Relaxed point defects in Cd2ZnTe2Se (Cmc21)

Each is one defect in a periodic cell, named by the atoms that it adds and removes. Nearby atoms may have rearranged, and its site needn't be the most stable one. Unless it was free, the lattice is the bulk crystal's, which may come from another functional.

Na in place of one Cd atom (Cd15NaSe8Te16Zn8, charge +1), loosely relaxed in r2SCAN+rVV10:
48
Lattice="0 -7.5939 7.1575 0 -7.5939 -7.1575 13.2825 0 0" pbc="T T T"
Te 2.699 -8.344 -6.375
Zn 6.749 -8.755 -3.727
Zn 13.161 -4.857 -3.711
Cd 2.225 -8.846 -3.554
Cd 8.694 -5.155 -3.568
Cd 11.276 -8.969 -3.492
Cd 4.501 -5.351 -3.53
Te 4.657 -10.123 -2.831
Te 8.8 -10.086 -2.798
Te 11.152 -6.25 -2.791
Se 0.139 -10.282 -2.672
Te 1.955 -6.192 -2.711
Se 6.662 -6.576 -2.612
Na 1.415 -13.417 -0.322
Zn 12.904 -2.863 -0.338
Zn 13.183 -10.253 -0.21
Zn 6.688 -6.481 -0.164
Zn 6.57 -14.283 -0.138
Cd 4.569 -9.604 -0.135
Cd 10.923 -13.743 0.008
Cd 8.771 -10.014 -0.001
Cd 11.197 -6.14 0.008
Cd 4.799 -2.513 -0.045
Cd 8.953 -2.488 -0.032
Cd 2.096 -6.323 0.103
Te 11.204 -8.811 0.733
Te 4.209 -13.52 0.825
Te 8.429 -12.698 0.79
Te 2.046 -9.079 0.799
Te 4.589 -5.174 0.752
Te 8.719 -5.142 0.803
Te 11.336 -1.237 0.837
Se 0.054 -4.814 0.937
Se 6.7 -8.66 0.991
Se 6.877 -1.226 0.97
Se 12.786 -12.258 1.085
Zn 0.02 -4.879 3.408
Cd 11.248 -8.881 3.529
Zn 6.687 -8.753 3.463
Cd 2.225 -8.986 3.636
Cd 4.611 -5.256 3.575
Cd 8.727 -5.2 3.612
Te 2.106 -6.277 4.116
Te 4.654 -10.203 4.282
Te 8.812 -10.039 4.327
Te 11.235 -6.204 4.373
Se 0.036 -10.248 4.503
Se 6.662 -6.582 4.566

Na in place of one Cd atom (Cd31NaSe16Te32Zn16, charge -1), relaxed in r2SCAN+rVV10:
96
Lattice="0 -15.1878 0 -13.2825 -7.5939 0 0 -7.5939 -14.315" pbc="T T T"
Cd -8.71 -25.254 -14.292
Cd -4.562 -25.213 -14.296
Cd -11.21 -21.433 -14.296
Cd -2.096 -21.415 -14.288
Cd -8.734 -17.648 -14.296
Cd -4.577 -17.634 -14.302
Na -11.327 -28.961 -14.158
Te -11.201 -16.615 -13.558
Te -8.664 -12.744 -13.563
Te -2.062 -8.955 -13.554
Te -11.216 -24.147 -13.55
Te -8.719 -20.366 -13.546
Te -4.6 -20.342 -13.548
Te -2.116 -16.504 -13.546
Te -4.549 -12.733 -13.545
Se -6.639 -23.866 -13.353
Se -6.648 -16.274 -13.361
Se -0.18 -19.971 -13.274
Se -0.013 -12.511 -13.344
Zn -6.653 -23.876 -10.89
Zn -0.06 -20.045 -10.859
Zn -6.647 -16.283 -10.895
Zn -0.004 -12.487 -10.882
Cd -11.215 -16.548 -10.78
Cd -8.719 -12.737 -10.784
Cd -11.216 -24.13 -10.737
Cd -8.735 -20.327 -10.731
Cd -4.57 -20.338 -10.736
Cd -2.088 -16.533 -10.735
Cd -4.581 -12.746 -10.734
Cd -2.083 -8.945 -10.741
Te -8.73 -25.215 -9.962
Te -8.723 -17.618 -9.96
Te -4.57 -17.626 -9.965
Te -11.23 -13.817 -9.991
Te -2.091 -13.823 -9.959
Te -4.575 -10.03 -9.968
Te -11.215 -21.421 -9.949
Te -2.104 -21.434 -9.932
Se -6.653 -21.686 -9.781
Se -6.655 -14.098 -9.774
Se -0.01 -10.295 -9.776
Se -0.016 -17.863 -9.747
Zn -6.649 -21.682 -7.315
Zn -0.006 -17.87 -7.289
Zn -6.648 -14.09 -7.312
Zn -0.005 -10.289 -7.316
Cd -11.212 -13.832 -7.18
Cd -8.735 -10.035 -7.153
Cd -4.571 -10.033 -7.153
Cd -11.205 -21.427 -7.123
Cd -8.729 -17.632 -7.149
Cd -4.568 -17.626 -7.149
Cd -2.09 -13.828 -7.148
Cd -2.094 -6.24 -7.125
Te -11.211 -24.142 -6.373
Te -8.712 -20.338 -6.387
Te -4.579 -20.335 -6.379
Te -11.216 -16.537 -6.38
Te -2.088 -16.536 -6.368
Te -8.727 -12.75 -6.39
Te -4.578 -12.743 -6.381
Te -2.084 -8.954 -6.378
Se -6.649 -16.275 -6.198
Se -0.015 -12.472 -6.214
Se -6.65 -8.682 -6.202
Se -0.004 -4.884 -6.203
Zn -13.244 -20.093 -3.737
Zn -6.656 -16.286 -3.728
Zn -6.653 -8.686 -3.729
Zn 0 -4.881 -3.733
Cd -8.768 -20.358 -3.556
Cd -11.215 -16.547 -3.557
Cd -8.728 -12.738 -3.57
Cd -4.557 -12.748 -3.561
Cd -2.083 -8.949 -3.559
Cd -4.576 -5.145 -3.56
Cd -2.078 -16.53 -3.546
Cd -11.211 -8.888 -3.544
Te -11.224 -21.402 -2.781
Te -8.723 -17.626 -2.81
Te -4.574 -17.618 -2.805
Te -11.215 -13.828 -2.807
Te -2.071 -13.816 -2.802
Te -8.724 -10.033 -2.812
Te -4.576 -10.032 -2.81
Te -2.079 -6.227 -2.824
Se -6.648 -14.095 -2.624
Se -0.014 -10.302 -2.61
Se -6.647 -6.498 -2.622
Se 0 -2.704 -2.614
Zn -6.654 -14.098 -0.153
Zn -13.248 -10.322 -0.135
Zn -0.051 -10.277 -0.132
Zn -6.632 -6.475 -0.143
Cd -2.089 -6.22 0.001

One interstitial Cu atom (Cd16CuSe8Te16Zn8), relaxed in r2SCAN+rVV10 with the lattice free:
49
Lattice="0 -7.6793 -7.1371 0 7.6638 -7.1211 13.3754 -0.0155 -14.2583" pbc="T T T"
Cd 11.242 -1.376 -24.965
Te 11.279 1.344 -24.206
Cd 11.273 1.368 -21.379
Te 11.292 -1.398 -20.658
Te 8.77 2.422 -20.625
Zn 6.688 -1.109 -17.982
Cd 8.772 -5.234 -17.811
Cd 8.761 2.472 -17.796
Cd 11.196 -1.338 -17.726
Te 8.745 -2.501 -17.076
Te 11.282 1.389 -17.081
Te 8.774 5.196 -17.041
Se 6.688 1.08 -16.882
Zn 6.688 -6.585 -14.428
Zn 6.688 1.06 -14.413
Cd 2.106 1.366 -14.252
Cd 11.269 1.366 -14.252
Cd 4.62 -2.516 -14.243
Cd 8.756 -2.516 -14.243
Cd 4.634 5.135 -14.209
Cd 8.742 5.135 -14.209
Te 4.606 -5.242 -13.504
Te 2.122 -1.372 -13.538
Te 11.254 -1.372 -13.538
Te 4.61 2.417 -13.498
Te 8.766 2.417 -13.498
Se 6.688 -1.132 -13.311
Se 6.688 6.561 -13.312
Zn 6.688 -1.127 -10.834
Zn 0 2.673 -10.829
Cd 4.614 -5.191 -10.675
Cd 2.134 -1.36 -10.707
Cd 4.603 2.445 -10.674
Cd 2.18 6.341 -10.589
Te 2.094 -6.275 -9.96
Se 0 -2.736 -9.873
Te 4.602 -2.467 -9.92
Te 2.096 1.36 -9.948
Te 4.631 5.179 -9.939
Se 6.688 1.08 -9.756
Zn 0 -2.777 -7.477
Zn 0 4.983 -7.155
Cd 2.102 1.384 -7.121
Te 2.083 -1.382 -6.4
Se 0 -4.927 -6.216
Se 0 2.728 -6.22
Cu 0 -2.26 -5.015
Zn 0 2.702 -3.754
Se 0 -2.753 -2.627

One interstitial H atom (Cd24HSe12Te24Zn12), relaxed in r2SCAN+rVV10 with the lattice free:
73
Lattice="-13.3627 0.0043 -0.0011 -13.3616 0.0031 14.2907 6.6782 11.4465 7.1455" pbc="T T T"
Zn -0.001 2.713 3.383
Cd -8.769 2.312 3.573
Cd -4.564 2.457 3.555
Te -8.79 5.183 4.022
Te -15.436 1.381 4.323
Te -11.293 1.367 4.329
Te -4.602 5.179 4.325
Se -6.637 1.086 4.509
Se -0.025 4.9 4.506
H -8.606 5.306 5.697
Zn -6.622 1.08 6.98
Zn -13.384 4.893 6.975
Zn -6.67 8.764 6.971
Cd -15.444 1.349 7.147
Cd -2.077 8.993 7.139
Cd -11.303 1.332 7.154
Cd -4.547 5.155 7.152
Cd 2.11 9.042 7.155
Te -8.764 2.369 7.873
Te -4.574 2.441 7.905
Cd -8.785 5.153 7.934
Te -11.321 6.301 7.865
Te -2.068 6.27 7.896
Te -8.747 10.087 7.901
Te -4.576 10.082 7.888
Se -13.361 2.715 8.085
Se -6.591 6.576 8.103
Se 0.002 10.358 8.081
Zn -13.359 2.724 10.559
Zn -6.613 6.562 10.591
Zn 0.017 10.334 10.552
Cd -8.769 2.412 10.723
Cd -17.938 2.46 10.729
Cd -15.441 6.289 10.723
Cd -11.301 6.304 10.716
Cd -8.759 10.104 10.726
Cd -4.573 10.089 10.712
Te -8.76 5.188 11.399
Te -15.437 1.377 11.468
Te -11.278 1.377 11.47
Te -17.928 5.184 11.473
Te -11.257 9.015 11.467
Te -2.074 9.009 11.466
Se -20.029 1.103 11.653
Se -13.358 4.92 11.652
Se -6.667 8.753 11.656
Zn -20.031 1.107 14.125
Zn -13.351 4.922 14.124
Zn -6.657 8.747 14.122
Cd -24.619 1.362 14.293
Cd -15.438 1.363 14.29
Cd -17.907 5.168 14.293
Cd -8.759 5.171 14.253
Cd -15.44 8.99 14.287
Cd -11.256 8.988 14.292
Te -17.941 2.444 15.03
Te -22.116 2.455 15.036
Te -15.424 6.269 15.047
Te -11.256 6.26 15.034
Te -8.753 10.072 15.03
Te -4.576 10.064 15.052
Se -13.347 2.722 15.212
Se -6.654 6.53 15.176
Se -13.347 10.341 15.221
Zn -19.943 6.592 17.632
Zn -13.36 10.358 17.693
Cd -8.752 10.111 17.846
Cd -15.47 6.286 17.872
Cd -11.404 6.363 17.859
Cd -17.938 10.103 17.878
Te -15.438 9.011 18.61
Te -11.26 9.048 18.62
Se -20.041 8.737 18.789

One interstitial N atom (Cd24NSe12Te24Zn12, net moment 1 μB), relaxed in r2SCAN+rVV10 with the lattice free:
73
Lattice="-13.3295 0.0327 0.0462 -13.3793 0.0693 14.3514 6.6616 11.382 -7.1465" pbc="T T T"
Te 4.103 10.347 -6.252
Se -0.15 10.357 -6.16
Zn -6.623 6.505 -3.694
Zn -0.008 10.319 -3.69
Cd -2.053 6.24 -3.591
Cd 2.101 6.291 -3.55
Cd -4.549 10.088 -3.492
Cd -8.668 10.002 -3.424
Te -4.538 5.148 -2.827
Te -8.733 5.203 -2.801
Te -2.066 8.948 -2.801
Te 2.098 9.002 -2.764
Se 0.03 4.903 -2.63
Se -6.604 8.683 -2.545
Zn -6.716 1.15 -0.155
Zn 0.014 4.947 -0.154
Cd -2.216 1.709 -0.057
Cd -11.295 1.378 0.023
Cd -8.784 5.184 0.016
Cd -4.577 5.251 -0.022
Zn -6.744 8.798 -0.049
Cd -2.052 8.977 0.014
Cd -11.122 9.085 0.125
Te -4.55 10.098 0.689
Te -8.804 2.475 0.777
Te -4.713 2.565 0.826
Te -11.243 6.322 0.792
Te -2.077 6.266 0.783
Se -6.681 6.531 0.902
Se -13.343 2.78 1.001
Se -13.308 10.363 1.003
Te -8.702 10.067 1.132
Zn -6.587 6.434 3.338
Zn -13.338 2.752 3.478
Cd -4.445 10.139 3.474
Zn -13.321 10.38 3.468
Cd -4.537 2.404 3.648
Cd -8.743 2.524 3.598
Cd -11.236 6.289 3.608
Cd -15.42 6.306 3.654
Te -15.375 1.358 4.427
Te -11.233 1.433 4.36
Te -4.543 5.113 4.359
Te -8.722 5.238 4.355
Se -6.329 8.579 4.402
Te -15.369 9.026 4.409
Te -11.259 9.011 4.374
Cd -8.591 9.979 4.35
Se -6.685 1.131 4.546
Se -13.322 4.95 4.571
N -8.228 9.597 6.626
Zn -6.581 8.612 6.869
Zn -6.678 1.147 7.02
Zn -13.343 4.973 7.043
Cd -11.618 8.972 7.133
Cd -11.257 1.457 7.182
Cd -17.919 5.203 7.225
Cd -8.76 5.231 7.172
Cd -15.6 9.058 7.223
Cd -15.407 1.292 7.268
Te -8.751 2.51 7.935
Te -15.431 6.327 7.947
Te -17.896 2.482 7.955
Te -11.259 6.318 7.974
Te -18.058 10.135 8.037
Se -13.355 2.777 8.138
Se -19.992 6.566 8.184
Zn -13.339 2.779 10.607
Cd -17.931 2.494 10.765
Cd -22.111 2.557 10.799
Te -15.427 1.44 11.538
Te -11.266 1.425 11.513
Se -20.027 1.187 11.733

One interstitial O atom (Cd24OSe12Te24Zn12), relaxed in r2SCAN+rVV10 with the lattice free:
73
Lattice="-13.3213 -0.0149 -0.0447 -13.273 0.0195 14.2479 6.6494 11.4064 -7.0966" pbc="T T T"
Se -0.003 10.312 -6.167
Cd -2.268 6.31 -3.678
Zn -6.725 6.506 -3.723
Zn -0.029 10.305 -3.697
Cd -8.792 9.986 -3.572
Cd -4.602 10.074 -3.553
Cd 1.893 6.115 -2.899
Se -0.356 4.746 -2.777
Te -8.774 5.143 -2.783
Te -4.664 5.153 -2.79
Te -2.118 8.974 -2.793
Te 2.033 8.949 -2.737
Se -6.677 8.698 -2.617
O -11.79 5.636 -0.616
Zn -0.162 4.762 -0.344
Zn -6.665 1.104 -0.162
Zn -6.607 8.733 -0.153
Cd -2.088 1.325 0.035
Cd -11.25 1.381 -0.031
Cd -8.44 5.127 -0.003
Cd -4.406 5.191 0.022
Cd -2.039 8.976 0.022
Cd -11.148 9.221 -0.004
Te -4.577 2.46 0.741
Te -8.747 2.444 0.765
Te -1.947 6.28 0.829
Te -10.801 6.509 0.82
Te -8.63 10.125 0.814
Te -4.527 10.068 0.777
Se -13.341 2.696 0.928
Se -6.475 6.561 0.985
Se -13.32 10.362 0.954
Zn -13.355 2.675 3.401
Zn -6.639 6.524 3.447
Zn -13.314 10.31 3.425
Cd -4.591 2.437 3.553
Cd -8.741 2.484 3.588
Cd -11.322 6.149 3.626
Cd -15.433 6.265 3.607
Cd -8.777 9.987 3.632
Cd -4.581 10.102 3.597
Te -15.434 1.311 4.266
Te -11.242 1.382 4.297
Te -4.592 5.143 4.347
Te -11.273 8.891 4.34
Te -15.414 8.992 4.313
Te -8.756 5.205 4.354
Se -6.672 1.096 4.51
Se -13.38 4.854 4.55
Se -6.637 8.711 4.547
Zn -6.656 1.161 6.983
Zn -13.238 4.966 7.043
Zn -6.641 8.728 7.02
Cd -15.395 1.404 7.071
Cd -11.186 1.369 7.113
Cd -17.917 5.162 7.117
Cd -15.386 9.025 7.134
Cd -8.845 5.255 7.195
Cd -11.237 8.848 7.182
Te -15.419 6.283 7.786
Te -17.883 2.451 7.877
Te -8.727 2.505 7.887
Te -8.755 10.029 7.907
Te -17.891 10.083 7.88
Se -13.299 2.701 7.997
Se -19.994 6.514 8.058
Te -11.267 6.24 8.197
Zn -13.379 2.593 10.432
Cd -22.052 2.455 10.66
Cd -17.873 2.453 10.7
Te -11.244 1.41 11.445
Te -15.425 1.288 11.459
Se -19.971 1.098 11.617

One interstitial F atom (Cd24FSe12Te24Zn12), relaxed in r2SCAN+rVV10 with the lattice free:
73
Lattice="-13.2508 0.0253 -0.0033 -13.2473 0.0413 14.3624 6.6019 11.3516 -7.1683" pbc="T T T"
Se -0.056 10.283 -6.199
Zn -6.66 6.476 -3.805
Cd -2.084 6.217 -3.704
Zn -0.03 10.281 -3.73
Cd -4.565 9.941 -3.622
Cd -8.704 10.045 -3.568
Cd 2.054 6.245 -3.458
Te -8.706 5.149 -2.781
Te -4.571 5.162 -2.843
Te -2.076 8.899 -2.809
Te 2.054 8.976 -2.764
Se -0.043 4.877 -2.604
Se -6.654 8.641 -2.633
Zn -6.593 8.696 -0.158
Zn -6.632 1.113 -0.138
Zn -0.011 4.884 -0.145
Cd -11.166 1.318 0.037
Cd -2.076 1.365 0.022
Cd -4.551 5.142 -0.026
Cd -8.692 5.154 0.032
Cd -2.114 8.941 0.015
Cd -11.173 8.956 0.044
Te -4.564 10.107 0.74
Te -8.698 2.445 0.804
Te -4.559 2.445 0.803
Te -11.182 6.24 0.779
Te -2.083 6.228 0.781
Te -8.681 10.015 0.794
Se -13.235 2.718 0.95
Se -6.607 6.508 0.957
Se -13.26 10.283 0.981
Zn -13.221 2.729 3.419
Zn -6.631 6.501 3.426
Cd -4.573 10.038 3.548
Zn -13.263 10.293 3.451
Cd -8.756 2.464 3.639
Cd -4.558 2.461 3.629
Cd -11.192 6.208 3.603
Cd -15.389 6.292 3.594
Cd -8.72 10.036 3.611
Te -11.208 1.279 4.305
Te -15.313 1.402 4.369
Te -8.692 5.18 4.357
Te -4.588 5.165 4.41
Te -11.2 8.94 4.381
Te -15.351 8.991 4.386
Se -13.315 4.923 4.484
Se -6.636 8.685 4.547
Se -6.647 1.111 4.565
F -11.018 3.808 6.292
Zn -12.728 4.679 6.871
Zn -6.574 1.09 7.034
Zn -6.647 8.624 7.023
Cd -11.121 1.572 7.117
Cd -15.311 1.377 7.189
Cd -8.953 5.039 7.162
Cd -17.784 5.248 7.249
Cd -15.322 8.842 7.221
Cd -11.181 9.074 7.193
Te -17.778 2.485 7.946
Te -15.196 6.134 7.876
Te -17.81 9.978 7.933
Te -8.666 10.053 7.978
Te -8.597 2.395 8.059
Te -11.205 6.433 8.109
Se -19.98 6.462 8.105
Se -13.281 2.691 8.222
Zn -13.255 2.726 10.662
Cd -17.805 2.489 10.758
Cd -21.948 2.469 10.851
Te -15.338 1.39 11.573
Te -11.192 1.373 11.588
Se -19.852 1.123 11.76

One interstitial Co atom (Cd24CoSe12Te24Zn12, net moment 2 μB), relaxed in r2SCAN+rVV10 with the lattice free:
73
Lattice="-13.364 0 0 -13.364 -0.0024 14.2879 6.682 11.4434 7.1421" pbc="T T T"
Zn 0 2.734 3.396
Cd -8.757 2.45 3.586
Cd -4.606 2.45 3.586
Te -15.452 1.41 4.327
Te -11.275 1.41 4.327
Te -8.747 5.214 4.314
Te -4.616 5.214 4.314
Se -6.682 1.095 4.513
Se 0 4.927 4.504
Co -6.682 6.418 5.694
Zn -6.682 1.088 6.978
Zn -13.364 4.91 6.972
Zn -6.682 8.812 7.019
Cd -15.441 1.356 7.153
Cd -11.286 1.356 7.153
Cd -8.85 5.123 7.205
Cd -4.513 5.123 7.205
Cd -2.084 9.007 7.158
Cd 2.084 9.007 7.158
Te -8.771 2.416 7.896
Te -4.593 2.416 7.896
Te -11.3 6.28 7.893
Te -2.064 6.28 7.893
Te -8.781 10.094 7.897
Te -4.582 10.094 7.897
Se -13.364 2.727 8.082
Se -6.682 6.533 8.107
Se 0 10.363 8.086
Zn -13.364 2.731 10.555
Zn 0 10.342 10.555
Cd -17.948 2.442 10.724
Cd -8.78 2.442 10.724
Cd -15.432 6.302 10.723
Cd -11.296 6.302 10.723
Zn -6.682 6.533 10.719
Cd -8.796 10.129 10.724
Cd -4.567 10.129 10.724
Te -17.93 5.181 11.439
Te -8.798 5.181 11.439
Te -15.441 1.378 11.47
Te -11.286 1.378 11.47
Te -11.277 9.016 11.475
Te -2.086 9.016 11.475
Se -6.682 8.784 11.629
Se -20.046 1.113 11.658
Se -13.364 4.924 11.661
Zn -20.046 1.111 14.132
Zn -13.364 4.928 14.137
Zn -6.682 8.783 14.097
Cd -24.637 1.375 14.295
Cd -15.455 1.375 14.295
Cd -17.91 5.149 14.266
Cd -8.818 5.149 14.266
Cd -15.456 8.984 14.302
Cd -11.272 8.984 14.302
Te -22.132 2.446 15.048
Te -17.959 2.446 15.048
Te -8.77 10.076 15.037
Te -4.594 10.076 15.037
Te -15.449 6.263 15.059
Te -11.279 6.263 15.059
Se -6.682 6.529 15.09
Se -13.364 2.727 15.219
Se -13.364 10.344 15.223
Zn -20.046 6.564 17.474
Zn -13.364 10.37 17.69
Cd -15.437 6.32 17.886
Cd -11.29 6.32 17.886
Cd -17.921 10.102 17.86
Cd -8.807 10.102 17.86
Te -15.438 9.029 18.623
Te -11.29 9.029 18.623
Se -20.046 8.732 18.78
